Relaxed structures from a DFT study of interstitial H near the interface of SiO2 on the polar faces of 4H-SiC

They can include metastable forms and reference structures, such as a clean host or a free molecule. Learned potentials proposed many of the starting structures, and made any amorphous part.

A periodic cell (C91H9O63Si120, charge -1), relaxed in r2SCAN:
283
Lattice="11.0972 0 0 -0.4268 11.089 0 -0.8096 0.6209 25.9901" pbc="T T T"
C 4.023 4.621 0.49
C 4.9 1.624 0.647
C 3.141 7.617 0.614
C 7.933 1.031 0.725
C 0.941 5.29 0.715
C 6.126 6.85 0.684
C 8.248 9.012 0.697
C 10.821 0.096 0.765
C 1.854 2.371 0.753
C 9.982 3.041 0.783
C 7.003 3.881 0.762
C 9.157 6.059 0.801
C 0.157 8.28 0.794
C 5.273 9.807 0.779
C 2.289 10.552 0.752
Si 3.594 2.889 1.225
Si 2.724 5.843 1.154
Si 6.567 2.166 1.335
Si 5.703 5.117 1.272
Si 7.823 7.308 1.338
Si 4.848 8.075 1.318
Si 1.869 8.81 1.331
Si 7.006 10.311 1.256
Si 1.429 0.651 1.372
Si 0.575 3.569 1.373
Si 8.71 4.309 1.374
Si -0.253 6.575 1.422
Si 9.955 9.487 1.37
Si 4.004 11.034 1.356
Si 9.606 1.355 1.485
C 2.727 5.838 3.115
C 6.572 2.146 3.225
C 3.595 2.893 3.156
C 5.704 5.105 3.18
C 7.851 7.311 3.224
C 4.855 8.065 3.206
C 1.883 8.799 3.223
C 7.012 10.306 3.181
C 4.011 11.03 3.236
C 1.446 0.662 3.254
C 9.579 1.382 3.322
C 0.596 3.603 3.254
C 8.711 4.352 3.251
C -0.243 6.566 3.278
C 9.977 9.513 3.253
Si 3.162 1.174 3.85
Si 5.287 3.382 3.832
Si 2.318 4.121 3.812
Si 7.414 5.588 3.843
Si 4.426 6.335 3.812
Si 1.476 7.067 3.841
Si 6.569 8.566 3.825
Si 6.15 0.424 3.851
Si 0.188 1.89 3.912
Si 8.276 2.628 3.879
Si 10.423 4.839 3.881
Si 9.559 7.797 3.879
Si 3.585 9.301 3.856
Si 0.597 10.02 3.872
Si 8.704 10.745 3.889
C 6.154 0.416 5.745
C 5.296 3.38 5.735
C 2.327 4.125 5.726
C 7.424 5.594 5.736
C 4.437 6.342 5.719
C 1.477 7.072 5.739
C 6.573 8.565 5.727
C 3.168 1.172 5.753
C 0.185 1.896 5.787
C 8.28 2.631 5.761
C 10.426 4.848 5.761
C 9.568 7.805 5.762
C 3.591 9.303 5.752
C 0.606 10.028 5.767
C 8.708 10.754 5.771
Si 1.466 0.668 6.399
Si 9.563 1.395 6.381
Si 6.57 2.138 6.372
Si 3.597 2.893 6.381
Si 0.624 3.629 6.375
Si 8.712 4.361 6.366
Si 5.713 5.111 6.355
Si 2.747 5.844 6.376
Si -0.232 6.578 6.365
Si 7.848 7.327 6.356
Si 4.869 8.066 6.365
Si 1.892 8.798 6.384
Si 9.995 9.531 6.393
Si 6.999 10.278 6.39
Si 4.022 11.026 6.385
C 8.72 4.363 8.242
C 5.715 5.117 8.238
C -0.222 6.588 8.24
C 7.851 7.338 8.231
C 1.47 0.675 8.288
C 9.567 1.397 8.252
C 6.57 2.132 8.255
C 3.604 2.891 8.28
C 0.635 3.634 8.252
C 2.749 5.847 8.274
C 4.876 8.07 8.26
C 1.897 8.803 8.274
C 10.001 9.54 8.276
C 7.004 10.285 8.281
C 4.025 11.027 8.281
Si 10.03 3.113 8.849
Si 6.983 3.865 8.836
Si 9.153 6.121 8.825
Si 7.865 0.925 8.915
Si 4.873 1.658 8.941
Si 1.901 2.408 8.925
Si 4.024 4.614 8.918
Si 1.044 5.354 8.909
Si 6.154 6.838 8.887
Si 3.179 7.572 8.917
Si 0.189 8.307 8.901
Si 8.287 9.052 8.902
Si 5.299 9.791 8.921
Si 2.325 10.529 8.917
Si -0.673 11.273 8.908
C 10.047 3.106 10.706
C 6.979 3.86 10.684
C 9.157 6.131 10.671
C 7.874 0.934 10.822
C 1.904 2.421 10.828
C 4.032 4.619 10.824
C 1.046 5.355 10.815
C 6.161 6.841 10.782
C 3.188 7.578 10.822
C 0.19 8.306 10.789
C 8.292 9.056 10.793
C 5.305 9.795 10.824
C 2.328 10.534 10.805
C -0.671 11.285 10.796
C 4.876 1.661 10.87
Si 8.728 4.366 11.104
Si 1.472 0.685 11.414
Si 5.767 5.104 11.394
Si -0.262 6.573 11.403
Si 7.878 7.31 11.392
Si 1.893 8.811 11.429
Si 10.011 9.555 11.4
Si 7.017 10.291 11.444
Si 9.584 1.438 11.457
Si 6.603 2.176 11.457
Si 3.596 2.911 11.511
Si 0.6 3.636 11.46
Si 2.759 5.854 11.46
Si 4.897 8.072 11.468
Si 4.023 11.009 11.494
C 8.738 4.353 12.825
C 1.483 0.69 13.262
C 5.814 5.095 13.27
C -0.287 6.55 13.302
C 7.9 7.285 13.284
C 1.877 8.813 13.304
C 10.018 9.574 13.264
C 7.024 10.294 13.324
C 9.589 1.47 13.424
C 6.622 2.195 13.382
C 0.566 3.647 13.402
C 2.781 5.872 13.363
C 4.919 8.07 13.405
C 4.031 10.995 13.422
C 3.583 2.933 13.475
Si 7.638 5.45 13.805
Si 8.361 2.895 13.894
Si 10.192 4.806 13.859
Si 4.554 6.314 13.926
Si 1.42 7.087 13.907
Si 9.595 7.832 13.855
Si 0.615 10.068 13.899
Si 8.732 10.797 13.93
Si 6.188 0.449 13.988
Si 3.166 1.156 13.986
Si 0.234 1.895 13.995
Si 5.353 3.429 13.975
Si 6.665 8.543 13.967
Si 3.558 9.228 14.048
Si 2.245 4.209 14.057
C 8.716 4.422 15.151
H 1.261 7.154 15.354
O 9.537 7.968 15.483
O 0.651 10.247 15.542
O 6.151 0.488 15.598
O 2.966 1.016 15.614
O 0.478 1.723 15.622
O 5.531 3.658 15.6
O 4.791 6.189 15.551
O 6.992 8.578 15.596
O 8.734 10.537 15.551
O 1.998 4.5 15.67
O 3.329 8.934 15.659
Si 8.488 9.039 16.136
Si 1.505 0.591 16.23
H 8.694 4.437 16.236
Si 5.2 4.948 16.53
Si 2.408 5.13 17.122
O 2.437 6.752 17.118
Si 3.08 8.248 17.128
Si 6.406 0.763 17.173
O 7.667 1.712 17.366
O 3.899 4.588 17.408
O 6.28 5.356 17.645
O 8.768 9.009 17.698
O 1.637 0.451 17.837
O 5.062 1.465 17.777
O 4.539 8.188 17.806
O 6.151 10.362 17.819
O 10.055 1.389 17.915
O 2.079 9.127 18.052
O 8.604 3.847 18.313
H -0.235 1.546 18.414
O 1.54 4.543 18.352
Si 8.771 2.19 18.546
O 9.006 6.516 18.57
Si 5.617 9.068 18.62
Si 8.421 7.988 18.9
Si 1.49 10.349 18.939
O 6.807 8.051 19.025
Si 4.713 2.234 19.157
O 3.158 2.637 19.221
Si 5.971 5.08 19.256
Si 8.768 5.091 19.337
O 5.626 3.514 19.429
H 9.826 2.702 19.702
Si 2.008 3.663 19.663
O 0.083 10.057 19.67
O 8.005 1.426 19.829
H 4.898 5.932 19.761
O 4.91 9.589 19.964
O 7.336 5.322 20.088
O 2.546 10.689 20.138
O 0.776 2.798 20.218
O 9.092 8.55 20.246
O 5.02 1.186 20.344
O 9.916 4.838 20.437
Si 4.092 10.781 20.659
Si 10.084 9.69 20.809
O 2.486 4.658 20.876
Si -0.577 3.4 21.006
Si 8.611 1.153 21.298
O 9.2 10.951 21.288
O 1.031 6.657 21.745
O 9.494 2.409 21.843
Si 1.554 5.153 22.123
O -0.232 9.013 22.065
O 4.49 10.633 22.227
O 7.326 0.879 22.279
O 0.32 4.122 22.3
Si 0.184 7.61 22.729
Si 5.584 11.482 23.086
O 9.943 6.791 23.194
O 2.408 5.391 23.513
O 5.171 1.52 23.856
O 1.127 7.897 24.032
O 8.775 4.468 24.116
O 4.125 3.688 24.235
O 4.992 5.994 24.279
O 3.913 8.21 24.26
O 6.654 8.216 24.274
O 2.351 10.119 24.328
O 8.665 10.376 24.334
O 6.1 10.609 24.339
O -0.038 11.215 24.337
O 2.574 1.594 24.376
O 9.765 2.039 24.361
Si 9.565 5.871 24.454
Si 3.604 5.149 24.573
Si 2.41 8.561 24.749
Si 4.04 2.193 24.752
Si 5.279 7.503 24.801
Si 7.284 9.648 24.833
Si 1.462 11.319 24.898
Si 9.599 11.62 24.887
Si 8.769 3.122 25.04
O 7.416 2.134 25.319
O -0.124 5.642 25.278
O 8.546 6.782 25.348
H 0.963 3.004 25.648
H 6.221 4.486 25.657
H -0.673 8.855 25.689
H 4.429 10.442 25.677

A periodic cell (C91H9O63Si120, charge -1), relaxed in r2SCAN:
283
Lattice="11.0972 0 0 -0.4268 11.089 0 -0.8096 0.6209 25.9901" pbc="T T T"
C 4.075 4.629 0.503
C 4.955 1.627 0.638
C 3.184 7.62 0.631
C 7.978 1.037 0.737
C 0.984 5.296 0.729
C 6.17 6.858 0.7
C 8.285 9.025 0.697
C 10.869 0.107 0.765
C 1.901 2.377 0.755
C 10.026 3.046 0.785
C 7.046 3.886 0.777
C 9.197 6.066 0.812
C 0.197 8.286 0.803
C 5.32 9.811 0.773
C 2.336 10.557 0.753
Si 3.645 2.889 1.219
Si 2.767 5.847 1.165
Si 6.611 2.169 1.343
Si 5.75 5.126 1.288
Si 7.865 7.322 1.343
Si 4.891 8.082 1.325
Si 1.909 8.816 1.336
Si 7.048 10.317 1.26
Si 1.474 0.655 1.372
Si 0.617 3.572 1.378
Si 8.752 4.313 1.382
Si -0.213 6.583 1.432
Si 9.992 9.497 1.367
Si 4.051 11.04 1.351
Si 9.651 1.36 1.489
C 2.76 5.84 3.126
C 6.604 2.149 3.235
C 3.631 2.894 3.158
C 5.737 5.109 3.194
C 7.884 7.317 3.232
C 4.888 8.07 3.215
C 1.914 8.803 3.23
C 7.043 10.309 3.189
C 4.046 11.033 3.237
C 1.48 0.665 3.258
C 9.612 1.385 3.329
C 0.629 3.605 3.261
C 8.745 4.355 3.26
C -0.212 6.569 3.289
C 10.008 9.518 3.256
Si 5.318 3.384 3.838
Si 2.35 4.121 3.817
Si 4.457 6.339 3.82
Si 1.506 7.07 3.848
Si 6.6 8.57 3.832
Si 6.18 0.426 3.857
Si 3.195 1.175 3.851
Si 0.219 1.892 3.917
Si 8.308 2.63 3.886
Si 10.454 4.841 3.888
Si 7.447 5.592 3.85
Si 9.59 7.802 3.885
Si 3.615 9.305 3.86
Si 0.626 10.024 3.875
Si 8.734 10.748 3.894
C 5.317 3.38 5.744
C 2.348 4.124 5.734
C 7.446 5.595 5.746
C 4.458 6.342 5.729
C 1.498 7.072 5.748
C 6.594 8.564 5.737
C 6.174 0.416 5.754
C 3.189 1.171 5.759
C 0.205 1.896 5.795
C 8.301 2.631 5.77
C 10.447 4.848 5.77
C 9.589 7.806 5.771
C 3.612 9.303 5.759
C 0.626 10.028 5.774
C 8.728 10.754 5.779
Si 1.486 0.668 6.404
Si 9.582 1.395 6.387
Si 6.589 2.137 6.378
Si 3.617 2.892 6.387
Si 0.644 3.627 6.382
Si 8.731 4.36 6.374
Si 5.733 5.11 6.362
Si 2.766 5.843 6.383
Si -0.213 6.578 6.373
Si 7.868 7.327 6.364
Si 4.888 8.067 6.372
Si 1.911 8.797 6.39
Si 10.014 9.531 6.4
Si 7.019 10.277 6.396
Si 4.041 11.026 6.391
C 5.726 5.114 8.248
C 7.861 7.334 8.242
C 1.478 0.672 8.295
C 9.576 1.394 8.262
C 6.58 2.129 8.264
C 3.613 2.888 8.289
C 0.643 3.63 8.263
C 8.73 4.36 8.253
C 2.759 5.844 8.284
C -0.213 6.584 8.251
C 4.885 8.066 8.27
C 1.906 8.799 8.283
C 10.01 9.537 8.286
C 7.013 10.282 8.29
C 4.034 11.023 8.29
Si 6.991 3.861 8.845
Si 9.161 6.117 8.835
Si 7.872 0.921 8.923
Si 4.881 1.655 8.946
Si 1.908 2.404 8.931
Si 10.037 3.109 8.858
Si 4.032 4.611 8.925
Si 1.051 5.349 8.918
Si 6.162 6.834 8.896
Si 3.187 7.569 8.924
Si 0.196 8.303 8.909
Si 8.294 9.049 8.911
Si 5.307 9.787 8.929
Si 2.329 10.525 8.922
Si -0.666 11.269 8.915
C 10.044 3.099 10.72
C 6.978 3.852 10.697
C 9.155 6.123 10.684
C 7.871 0.927 10.834
C 1.901 2.413 10.838
C 4.031 4.613 10.834
C 1.045 5.347 10.828
C 6.159 6.835 10.794
C 3.186 7.572 10.831
C 0.187 8.299 10.8
C 8.288 9.05 10.806
C 5.302 9.789 10.834
C 2.319 10.528 10.809
C -0.675 11.279 10.806
C 4.873 1.655 10.876
Si 8.725 4.358 11.118
Si 1.465 0.678 11.422
Si 5.764 5.097 11.404
Si -0.265 6.565 11.412
Si 7.874 7.303 11.403
Si 1.889 8.805 11.435
Si 10.006 9.547 11.41
Si 9.579 1.43 11.466
Si 6.598 2.168 11.466
Si 3.592 2.905 11.516
Si 0.597 3.626 11.47
Si 2.757 5.848 11.469
Si 4.893 8.066 11.479
Si 7.011 10.284 11.455
Si 4.011 11.002 11.492
C 8.727 4.343 12.841
C 1.464 0.681 13.276
C 5.804 5.085 13.282
C -0.296 6.539 13.313
C 7.889 7.275 13.298
C 1.866 8.803 13.31
C 10.004 9.564 13.277
C 7.006 10.286 13.343
C 9.572 1.457 13.442
C 6.606 2.182 13.399
C 0.553 3.63 13.421
C 2.772 5.865 13.373
C 4.906 8.063 13.422
C 4 10.986 13.408
C 3.568 2.925 13.48
Si 7.625 5.442 13.818
Si 8.343 2.884 13.904
Si 10.183 4.797 13.871
Si 4.543 6.306 13.94
Si 1.409 7.08 13.915
Si 9.584 7.822 13.866
Si 0.604 10.053 13.908
Si 8.715 10.782 13.947
Si 6.146 0.432 13.983
Si 3.145 1.15 13.989
Si 0.215 1.877 14.007
Si 5.333 3.419 13.982
Si 6.651 8.532 13.984
Si 2.23 4.205 14.066
Si 3.541 9.226 14.06
C 8.708 4.411 15.168
H 1.247 7.156 15.36
O 9.527 7.956 15.494
O 5.985 0.431 15.589
O 2.926 1.029 15.617
O 5.486 3.635 15.609
O 4.783 6.176 15.564
O 6.98 8.567 15.612
O 0.645 10.222 15.552
O 8.72 10.523 15.576
O 0.412 1.666 15.66
O 1.957 4.51 15.674
O 3.305 8.966 15.676
Si 8.476 9.016 16.159
Si 1.498 0.552 16.264
H 8.689 4.446 16.255
Si 5.162 4.924 16.54
H 10.171 1.692 16.963
Si 2.369 5.163 17.118
O 2.434 6.779 17.101
Si 6.183 0.766 17.153
O 7.372 1.846 17.241
Si 3.062 8.279 17.153
O 3.846 4.583 17.407
O 6.25 5.297 17.663
O 8.752 8.955 17.72
O 4.837 1.431 17.78
O 4.534 8.211 17.803
O 6.092 10.417 17.838
O 9.876 1.464 17.852
O 1.184 11.497 17.86
O 2.058 9.12 18.105
O 1.47 4.635 18.348
Si 8.506 2.123 18.389
O 8.713 3.747 18.512
O 8.878 6.432 18.605
Si 5.584 9.103 18.648
Si 8.393 7.946 18.936
Si 1.426 10.331 19.004
O 6.782 8.103 19.072
Si 4.497 2.23 19.158
O 2.93 2.623 19.236
Si 5.864 5.05 19.265
O 5.418 3.512 19.397
Si 8.685 5.055 19.462
O 7.884 1.477 19.732
Si 1.841 3.727 19.664
H 4.831 5.97 19.733
O 0.009 10.04 19.711
O 4.836 9.616 19.962
O 7.214 5.221 20.134
H 10.088 1.223 20.179
O 0.491 3.057 20.219
O 2.474 10.655 20.22
O 4.863 1.22 20.346
O 9.152 8.41 20.261
O 9.799 4.925 20.616
Si 4.039 10.796 20.708
O 2.446 4.643 20.892
Si 10.03 9.632 20.873
Si 8.87 1.155 21.065
Si -0.586 3.628 21.315
O 8.986 10.686 21.491
O 9.393 2.599 21.816
O 1.091 6.701 21.763
O 7.429 0.971 22.146
O -0.192 9.01 22.1
Si 1.648 5.234 22.181
O 4.567 10.687 22.233
O 0.381 4.25 22.506
Si 0.219 7.624 22.764
Si 5.744 11.57 22.991
O 9.988 6.783 23.206
O 2.538 5.485 23.518
O 5.286 1.573 23.816
O 8.823 4.473 24.124
O 1.156 7.885 24.073
O 4.144 3.695 24.235
O 9.806 2.043 24.343
O 5.096 5.987 24.315
O 3.947 8.172 24.274
O 6.692 8.245 24.287
O 2.395 10.099 24.333
O 6.21 10.676 24.277
O 0.028 11.254 24.331
O 2.671 1.57 24.36
O 8.762 10.348 24.377
Si 9.606 5.875 24.473
Si 3.696 5.167 24.602
Si 4.136 2.184 24.723
Si 5.337 7.512 24.817
Si 2.452 8.548 24.767
Si 7.334 9.682 24.817
Si 1.527 11.319 24.893
Si 9.656 11.626 24.88
Si 8.81 3.118 25.036
O 7.462 2.139 25.333
O -0.081 5.646 25.294
O 8.582 6.784 25.359
H 1.005 3.007 25.65
H 6.266 4.492 25.672
H -0.635 8.859 25.698
H 4.489 10.446 25.668

A periodic cell (C91H9O63Si120, charge -1), relaxed in r2SCAN:
283
Lattice="11.0972 0 0 -0.4268 11.089 0 -0.8096 0.6209 25.9901" pbc="T T T"
C 4.041 4.641 0.504
C 3.145 7.627 0.605
C 7.946 1.047 0.728
C 4.909 1.645 0.651
C 0.955 5.305 0.721
C 6.136 6.867 0.694
C 8.254 9.026 0.705
C 10.836 0.113 0.757
C 1.869 2.385 0.758
C 10 3.052 0.782
C 7.016 3.893 0.772
C 9.168 6.07 0.802
C 0.165 8.291 0.798
C 5.286 9.821 0.777
C 2.302 10.563 0.758
Si 3.607 2.906 1.232
Si 2.735 5.86 1.16
Si 6.579 2.178 1.339
Si 5.72 5.134 1.284
Si 7.835 7.321 1.342
Si 4.853 8.088 1.314
Si 1.878 8.819 1.33
Si 7.017 10.323 1.259
Si 1.441 0.662 1.371
Si 0.589 3.583 1.374
Si 8.725 4.319 1.376
Si -0.242 6.588 1.426
Si 9.965 9.502 1.365
Si 4.016 11.047 1.355
Si 9.621 1.365 1.483
C 2.738 5.845 3.122
C 6.582 2.151 3.231
C 3.606 2.9 3.163
C 5.716 5.111 3.19
C 7.862 7.317 3.229
C 4.863 8.072 3.207
C 1.892 8.805 3.226
C 7.021 10.313 3.186
C 4.022 11.037 3.238
C 1.456 0.669 3.256
C 9.59 1.387 3.324
C 0.607 3.61 3.258
C 8.723 4.357 3.255
C -0.233 6.572 3.284
C 9.987 9.52 3.253
Si 5.298 3.387 3.837
Si 2.328 4.127 3.816
Si 7.426 5.593 3.847
Si 4.436 6.341 3.816
Si 1.485 7.072 3.844
Si 6.578 8.57 3.826
Si 6.159 0.429 3.854
Si 3.172 1.178 3.851
Si 0.198 1.895 3.913
Si 8.287 2.632 3.881
Si 10.433 4.844 3.884
Si 9.57 7.803 3.88
Si 3.594 9.306 3.857
Si 0.607 10.025 3.872
Si 8.714 10.75 3.89
C 5.305 3.378 5.741
C 2.335 4.123 5.732
C 7.434 5.592 5.742
C 4.446 6.341 5.724
C 1.486 7.071 5.744
C 6.582 8.562 5.731
C 6.162 0.415 5.751
C 3.176 1.17 5.757
C 0.193 1.894 5.791
C 8.289 2.629 5.766
C 10.435 4.847 5.766
C 9.577 7.804 5.766
C 3.6 9.301 5.755
C 0.614 10.027 5.771
C 8.716 10.752 5.775
Si 1.474 0.665 6.401
Si 9.572 1.392 6.384
Si 6.579 2.135 6.375
Si 3.605 2.89 6.384
Si 0.632 3.626 6.379
Si 8.721 4.357 6.37
Si 5.722 5.108 6.358
Si 2.756 5.841 6.379
Si -0.223 6.575 6.369
Si 7.857 7.324 6.359
Si 4.877 8.064 6.367
Si 1.9 8.795 6.387
Si 10.003 9.529 6.396
Si 7.008 10.274 6.392
Si 4.03 11.023 6.388
C 8.728 4.353 8.248
C 5.723 5.107 8.243
C -0.215 6.578 8.247
C 7.859 7.328 8.237
C 1.476 0.666 8.293
C 9.574 1.387 8.258
C 6.578 2.123 8.26
C 3.61 2.882 8.286
C 0.641 3.624 8.259
C 2.756 5.838 8.279
C 4.883 8.06 8.265
C 1.904 8.793 8.279
C 10.008 9.532 8.282
C 7.011 10.276 8.286
C 4.032 11.017 8.286
Si 6.991 3.854 8.841
Si 9.16 6.109 8.829
Si 7.872 0.913 8.919
Si 4.88 1.648 8.943
Si 1.907 2.397 8.929
Si 10.037 3.102 8.855
Si 4.031 4.604 8.921
Si 1.051 5.342 8.914
Si 6.162 6.827 8.889
Si 3.186 7.562 8.919
Si 0.196 8.297 8.904
Si 8.294 9.042 8.906
Si 5.307 9.78 8.924
Si 2.33 10.519 8.92
Si -0.667 11.262 8.912
C 10.053 3.087 10.717
C 6.987 3.842 10.691
C 9.164 6.112 10.678
C 7.88 0.916 10.83
C 1.909 2.403 10.836
C 4.039 4.602 10.829
C 1.053 5.335 10.823
C 6.167 6.822 10.785
C 3.194 7.561 10.825
C 0.195 8.289 10.795
C 8.297 9.039 10.801
C 5.311 9.778 10.829
C 2.329 10.518 10.808
C -0.667 11.268 10.804
C 4.881 1.644 10.872
Si 8.734 4.347 11.112
Si 1.474 0.668 11.421
Si 5.773 5.086 11.397
Si -0.255 6.554 11.406
Si 7.883 7.292 11.395
Si 1.899 8.792 11.43
Si 10.016 9.537 11.407
Si 9.589 1.417 11.467
Si 6.608 2.157 11.46
Si 3.602 2.894 11.512
Si 0.605 3.614 11.468
Si 2.765 5.836 11.465
Si 4.905 8.052 11.469
Si 7.022 10.273 11.452
Si 4.025 10.991 11.491
C 8.744 4.329 12.836
C 1.482 0.667 13.274
C 5.82 5.07 13.274
C -0.279 6.524 13.304
C 7.906 7.26 13.286
C 1.885 8.787 13.304
C 10.023 9.549 13.273
C 7.025 10.27 13.339
C 9.589 1.44 13.447
C 6.625 2.168 13.389
C 0.569 3.616 13.422
C 2.787 5.849 13.37
C 4.928 8.042 13.404
C 4.027 10.971 13.412
C 3.587 2.91 13.476
Si 7.641 5.429 13.81
Si 8.361 2.87 13.898
Si 10.199 4.784 13.866
Si 4.56 6.289 13.933
Si 1.425 7.064 13.912
Si 9.601 7.805 13.854
Si 0.624 10.036 13.903
Si 6.176 0.42 13.984
Si 3.167 1.133 13.982
Si 0.234 1.861 14.013
Si 5.355 3.403 13.975
Si 6.669 8.515 13.975
Si 3.569 9.201 14.042
Si 8.734 10.761 13.954
Si 2.251 4.186 14.063
C 8.722 4.399 15.163
H 1.265 7.136 15.359
O 9.547 7.924 15.479
O 0.678 10.201 15.545
O 6.076 0.447 15.596
O 2.962 1.006 15.609
O 5.534 3.618 15.602
O 4.803 6.15 15.558
O 6.996 8.54 15.601
O 8.739 10.488 15.579
O 0.448 1.649 15.666
O 1.998 4.468 15.677
O 3.371 8.904 15.651
H 8.7 4.439 16.249
Si 8.495 8.974 16.159
Si 1.538 0.526 16.261
Si 5.205 4.906 16.535
H 10.42 1.822 17.128
Si 2.416 5.114 17.121
O 2.466 6.729 17.1
Si 3.13 8.219 17.125
Si 6.236 0.723 17.174
O 7.482 1.723 17.373
O 3.898 4.545 17.41
O 6.298 5.288 17.649
O 8.772 8.89 17.708
O 4.9 1.453 17.755
O 4.587 8.124 17.802
O 6.072 10.361 17.851
O 1.238 11.483 17.851
O 10.058 1.534 17.976
O 2.179 9.121 18.045
Si 8.638 2.108 18.447
O 1.532 4.552 18.351
O 8.73 3.737 18.515
O 8.955 6.417 18.588
Si 5.624 9.02 18.654
Si 8.439 7.922 18.969
O 6.814 8.014 19.041
Si 1.538 10.295 18.973
Si 4.612 2.215 19.168
Si 5.937 5.046 19.257
O 3.058 2.625 19.36
O 5.547 3.489 19.395
Si 8.746 5.061 19.448
H 9.201 10.48 19.486
Si 1.922 3.714 19.705
H 4.877 5.928 19.735
O 0.258 9.849 19.76
O 8.206 1.459 19.858
O 4.932 9.528 20.012
O 7.282 5.233 20.133
O 2.63 10.728 20.115
O 5.098 1.166 20.288
O 0.581 2.993 20.257
O 9.106 8.346 20.35
O 9.872 4.893 20.585
Si 9.905 9.817 20.628
Si 4.152 10.774 20.662
O 2.433 4.723 20.899
Si -0.492 3.64 21.307
Si 8.694 1.2 21.384
O 1.028 6.787 21.738
O 9.218 11.027 21.653
O 9.518 2.564 21.766
O -0.372 9.118 22.025
Si 1.624 5.351 22.173
O 4.563 10.693 22.229
O 7.322 1.082 22.287
O 0.408 4.296 22.511
Si 0.106 7.768 22.669
Si 5.627 11.572 23.094
O 9.951 6.819 23.185
O 2.515 5.595 23.514
O 5.18 1.573 23.879
O 1.077 8.006 23.998
O 8.826 4.481 24.11
O 4.045 3.716 24.213
O 9.758 2.035 24.324
O 5.07 5.988 24.32
O 3.901 8.17 24.26
O 6.647 8.255 24.281
O 6.159 10.677 24.325
O -0.009 11.225 24.344
O 2.575 1.61 24.382
Si 9.594 5.908 24.446
O 2.417 10.147 24.35
O 8.701 10.357 24.374
Si 3.648 5.202 24.597
Si 2.396 8.572 24.725
Si 4.029 2.226 24.758
Si 5.292 7.52 24.811
Si 7.299 9.672 24.837
Si 1.486 11.323 24.901
Si 9.621 11.62 24.869
Si 8.791 3.134 25.036
O 7.432 2.157 25.324
O -0.099 5.677 25.282
O 8.55 6.787 25.349
H 0.981 3.017 25.653
H 6.236 4.501 25.667
H -0.66 8.862 25.692
H 4.442 10.457 25.675
